Relaxed structures: P6422 TaSi2(10-10) on Im-3m W(110)

2 cells of TaSi2(10-10) on 9 of W(110), with [1-213] along [1-15]; the film is strained by +2.3% and −0.6% in the plane and −0.2% along its normal. The learned potential PET-MAD placed the film on the substrate, for up to three pairs of terminations. DFT then relaxed up to 6 Å on each side of the interface, with the rest of the substrate held and the rest of the film rigid, and the same atoms of each slab alone.

The interface (36 Si, 18 Ta and 54 W atoms), relaxed in r2SCAN+rVV10:
108
Lattice="-2.7356 -7.7376 0 8.2069 0 0 0 0 38.4" pbc="T T F"
W -1.823 -6.445 7.178
W 0.913 -6.445 7.178
W 3.648 -6.445 7.178
W 0.001 -3.866 7.178
W 2.737 -3.866 7.178
W 5.472 -3.866 7.178
W 1.825 -1.287 7.178
W 4.56 -1.287 7.178
W 7.296 -1.287 7.178
W -2.734 -7.736 9.329
W 0.001 -7.736 9.329
W 2.737 -7.736 9.329
W -0.911 -5.157 9.329
W 1.825 -5.157 9.329
W 4.561 -5.157 9.329
W 0.913 -2.578 9.329
W 3.649 -2.578 9.329
W 6.384 -2.578 9.329
W -1.824 -6.448 11.557
W 0.912 -6.448 11.557
W 3.647 -6.448 11.557
W 0 -3.869 11.557
W 2.736 -3.869 11.557
W 5.471 -3.869 11.557
W 1.824 -1.29 11.557
W 4.559 -1.29 11.557
W 7.295 -1.29 11.557
W -2.733 -7.735 13.801
W -0.912 -5.165 13.793
W 1.826 -5.164 13.788
W 4.559 -5.164 13.791
W 0.909 -2.573 13.788
W 3.648 -2.571 13.793
W 6.384 -2.573 13.791
W 2.736 0.001 13.795
W 5.468 -0.001 13.801
W 0.906 -6.457 16.05
W 3.645 -6.461 16.034
W 0 -3.884 15.983
W 2.735 -3.851 15.983
W 5.471 -3.868 16.001
W 1.829 -1.278 16.05
W 7.298 -1.274 16.034
W -1.839 -6.462 16.055
W 4.574 -1.273 16.055
W -0.938 -5.113 18.248
W 1.808 -5.131 18.153
W 4.466 -5.133 18.16
W 0.927 -2.603 18.154
W 3.672 -2.621 18.247
W 6.476 -2.601 18.16
W -2.717 -7.707 18.39
W 0 -7.735 18.357
W 5.453 -0.027 18.39
Si 0.445 -5.872 20.211
Si 5.529 -5.707 20.206
Si 5.411 -2.023 20.205
Si 2.292 -1.858 20.212
Si 2.878 -5.918 20.376
Si -0.141 -1.812 20.376
Ta -1.533 -7.531 21.4
Ta -1.142 -4.088 21.362
Ta 3.878 -3.641 21.364
Ta 4.269 -0.198 21.4
Si 1.368 -3.864 22.086
Si 4.104 -7.732 22.169
Si 0.195 -6.029 22.778
Si 5.298 -5.538 22.765
Si 5.646 -2.19 22.763
Si 2.541 -1.699 22.78
Ta 2.744 -5.789 23.402
Ta -0.009 -1.939 23.401
Si -1.616 -7.394 24.101
Si -1.113 -4.217 24.082
Si 3.849 -3.512 24.084
Si 4.352 -0.335 24.1
Si 4.104 -7.732 24.733
Si 1.368 -3.863 24.714
Ta 0.229 -6.121 25.488
Ta 5.244 -5.476 25.492
Ta 5.7 -2.252 25.488
Ta 2.509 -1.607 25.492
Si 2.736 -5.797 26.244
Si 0.001 -1.929 26.244
Si -1.561 -7.456 26.884
Si -1.172 -4.141 26.879
Si 3.91 -3.587 26.884
Si 4.299 -0.272 26.879
Ta 4.103 -7.733 27.509
Ta 1.368 -3.864 27.509
Si 0.254 -6.157 28.198
Si 5.221 -5.445 28.204
Si 5.725 -2.289 28.198
Si 2.485 -1.576 28.204
Si 2.734 -5.799 28.757
Si -0.001 -1.93 28.757
Ta -1.596 -7.415 29.58
Ta -1.134 -4.185 29.578
Ta 3.875 -3.546 29.58
Ta 4.338 -0.316 29.578
Si 1.369 -3.873 30.36
Si 6.841 -0.004 30.36
Si 0.269 -6.217 30.984
Si 5.209 -5.378 30.99
Si 5.741 -2.348 30.984
Si 2.474 -1.509 30.99
Ta 2.738 -5.804 31.333
Ta 0.002 -1.935 31.333

The strained slab of P6422 TaSi2(10-10) alone (36 Si and 18 Ta atoms), relaxed in r2SCAN+rVV10:
54
Lattice="-2.7356 -7.7376 0 8.2069 0 0 0 0 25.6" pbc="T T F"
Si 0.335 -5.863 7.195
Si 5.128 -5.696 7.196
Si 5.807 -1.994 7.195
Si 2.393 -1.827 7.196
Si 2.732 -5.779 7.72
Si -0.004 -1.911 7.72
Ta -1.554 -7.427 8.364
Ta -1.189 -4.132 8.363
Ta 3.917 -3.558 8.364
Ta 4.282 -0.263 8.363
Si 4.1 -7.714 9.044
Si 1.364 -3.845 9.044
Si 0.199 -6.048 9.755
Si 5.266 -5.511 9.756
Si 5.67 -2.179 9.755
Si 2.53 -1.642 9.756
Ta 2.732 -5.779 10.447
Ta -0.003 -1.911 10.447
Si -1.628 -7.353 11.058
Si -1.114 -4.207 11.057
Si 3.843 -3.485 11.058
Si 4.358 -0.338 11.057
Si 4.101 -7.713 11.722
Si 1.365 -3.845 11.722
Ta 0.226 -6.103 12.471
Ta 5.241 -5.457 12.475
Ta 5.697 -2.234 12.471
Ta 2.506 -1.588 12.475
Si 2.733 -5.779 13.227
Si -0.003 -1.91 13.227
Si -1.564 -7.437 13.867
Si -1.175 -4.122 13.862
Si 3.907 -3.568 13.867
Si 4.296 -0.254 13.862
Ta 4.1 -7.714 14.492
Ta 1.365 -3.845 14.492
Si 0.251 -6.139 15.181
Si 5.218 -5.426 15.187
Si 5.722 -2.27 15.181
Si 2.482 -1.557 15.187
Si 2.731 -5.78 15.74
Si -0.004 -1.912 15.74
Ta -1.599 -7.397 16.563
Ta -1.137 -4.166 16.561
Ta 3.872 -3.528 16.563
Ta 4.335 -0.297 16.561
Si 4.102 -7.723 17.343
Si 1.366 -3.854 17.343
Si 0.266 -6.198 17.967
Si 5.206 -5.359 17.973
Si 5.738 -2.329 17.967
Si 2.471 -1.49 17.973
Ta 2.735 -5.785 18.316
Ta -0.001 -1.916 18.316

The interface (36 Si, 18 Ta and 54 W atoms), relaxed in r2SCAN+rVV10:
108
Lattice="-2.7356 -7.7376 0 8.2069 0 0 0 0 38.4" pbc="T T F"
W -1.823 -6.445 7.172
W 0.913 -6.445 7.172
W 3.648 -6.445 7.172
W 0.001 -3.866 7.172
W 2.737 -3.866 7.172
W 5.472 -3.866 7.172
W 1.825 -1.287 7.172
W 4.56 -1.287 7.172
W 7.296 -1.287 7.172
W -2.734 -7.736 9.323
W 0.001 -7.736 9.323
W 2.737 -7.736 9.323
W -0.911 -5.157 9.323
W 1.825 -5.157 9.323
W 4.561 -5.157 9.323
W 0.913 -2.578 9.323
W 3.649 -2.578 9.323
W 6.384 -2.578 9.323
W -1.824 -6.448 11.551
W 0.912 -6.448 11.551
W 3.647 -6.448 11.551
W 0 -3.869 11.551
W 2.736 -3.869 11.551
W 5.471 -3.869 11.551
W 1.824 -1.29 11.551
W 4.559 -1.29 11.551
W 7.295 -1.29 11.551
W -2.731 -7.732 13.795
W 0.003 -7.733 13.795
W 2.73 -7.732 13.782
W -0.911 -5.164 13.791
W 1.814 -5.169 13.793
W 4.563 -5.162 13.784
W 0.909 -2.576 13.776
W 3.641 -2.581 13.78
W 6.386 -2.573 13.785
W 3.643 -6.453 16.022
W -0.02 -3.892 16.009
W 2.701 -3.887 15.983
W 5.476 -3.857 15.986
W 1.83 -1.279 16.009
W 4.562 -1.264 16
W 7.291 -1.286 16.002
W -1.79 -6.454 16.056
W 0.908 -6.447 16.096
W 4.604 -5.122 18.099
W 0.803 -2.635 18.098
W 3.622 -2.585 18.09
W 0.038 -0.048 18.249
W 5.517 -0.023 18.241
W 6.311 -2.59 18.256
W 0.043 -7.737 18.4
W -0.887 -5.137 18.369
W 1.881 -5.1 18.453
Si 4.412 -1.574 20.211
Ta 4.318 -6.5 20.304
Si 3.636 -4.08 20.313
Ta 1.917 -2.33 20.337
Si 1.731 -6.782 20.44
Si -0.58 -2.797 20.44
Si -1.245 -6.397 20.518
Si 0.366 -0.593 21.374
Ta 0.617 -4.771 21.866
Ta 5.817 -4.185 21.89
Ta 6.108 -0.864 22.01
Ta 2.908 -0.311 22.048
Si 4.536 -6.329 22.893
Si 1.85 -2.645 22.889
Si 2.054 -6.707 23.35
Si 4.322 -2.269 23.327
Si -1.16 -6.045 23.366
Si -0.669 -2.886 23.384
Ta 0.454 -0.605 24.115
Ta 3.179 -4.486 24.191
Si 0.63 -4.766 24.682
Si 5.742 -4.183 24.674
Si 6.095 -0.886 24.693
Si 3.007 -0.33 24.724
Si 4.56 -6.424 25.409
Si 1.814 -2.536 25.416
Ta 2.047 -6.732 26.14
Ta -1.144 -6.088 26.136
Ta -0.689 -2.864 26.14
Ta 4.327 -2.219 26.136
Si 3.186 -4.475 26.896
Si 0.451 -0.607 26.896
Si 0.722 -4.825 27.509
Si 5.65 -4.128 27.505
Si 6.193 -0.956 27.509
Si 2.915 -0.26 27.505
Ta 4.554 -6.409 28.156
Ta 1.818 -2.541 28.156
Si 1.982 -6.692 28.774
Si -1.08 -6.134 28.771
Si -0.754 -2.823 28.774
Si 4.391 -2.265 28.771
Si 3.189 -4.475 29.56
Si 0.453 -0.606 29.56
Ta 0.654 -4.755 30.204
Ta 5.727 -4.209 30.204
Ta 6.126 -0.886 30.204
Ta 2.992 -0.34 30.204
Si 4.556 -6.413 30.899
Si 1.82 -2.545 30.899
Si 2.127 -6.493 31.323
Si -1.219 -6.345 31.326
Si -0.609 -2.624 31.323
Si 4.252 -2.477 31.326

The strained slab of P6422 TaSi2(10-10) alone (36 Si and 18 Ta atoms), relaxed in r2SCAN+rVV10:
54
Lattice="-2.7356 -7.7376 0 8.2069 0 0 0 0 25.6" pbc="T T F"
Ta 4.538 -6.409 7.215
Ta 1.802 -2.541 7.215
Si 2.116 -6.811 7.587
Si -1.244 -6.007 7.588
Si -0.621 -2.945 7.587
Si 4.226 -2.142 7.59
Si 3.173 -4.472 8.245
Si 0.438 -0.603 8.245
Ta 0.686 -4.806 8.995
Ta 5.659 -4.141 8.995
Ta 6.157 -0.936 8.995
Ta 2.924 -0.273 8.995
Si 4.54 -6.408 9.818
Si 1.804 -2.539 9.818
Si 2.072 -6.776 10.38
Si -1.198 -6.041 10.38
Si -0.664 -2.907 10.38
Si 4.273 -2.172 10.38
Ta 3.171 -4.474 11.08
Ta 0.436 -0.605 11.08
Si 0.627 -4.769 11.7
Si 5.718 -4.178 11.699
Si 6.098 -0.9 11.7
Si 2.982 -0.309 11.699
Si 4.539 -6.408 12.397
Si 1.803 -2.539 12.397
Ta 2.032 -6.731 13.127
Ta -1.159 -6.086 13.123
Ta -0.704 -2.862 13.127
Ta 4.312 -2.217 13.123
Si 3.171 -4.474 13.884
Si 0.436 -0.605 13.884
Si 0.707 -4.823 14.496
Si 5.635 -4.127 14.492
Si 6.178 -0.955 14.496
Si 2.9 -0.258 14.492
Ta 4.539 -6.408 15.144
Ta 1.803 -2.539 15.144
Si 1.967 -6.69 15.761
Si -1.095 -6.132 15.758
Si -0.769 -2.821 15.761
Si 4.376 -2.263 15.758
Si 3.174 -4.473 16.548
Si 0.438 -0.604 16.548
Ta 0.64 -4.753 17.191
Ta 5.712 -4.208 17.192
Ta 6.111 -0.885 17.191
Ta 2.977 -0.339 17.192
Si 4.541 -6.412 17.886
Si 1.805 -2.543 17.886
Si 2.112 -6.492 18.31
Si -1.234 -6.344 18.313
Si -0.624 -2.623 18.31
Si 4.237 -2.475 18.313
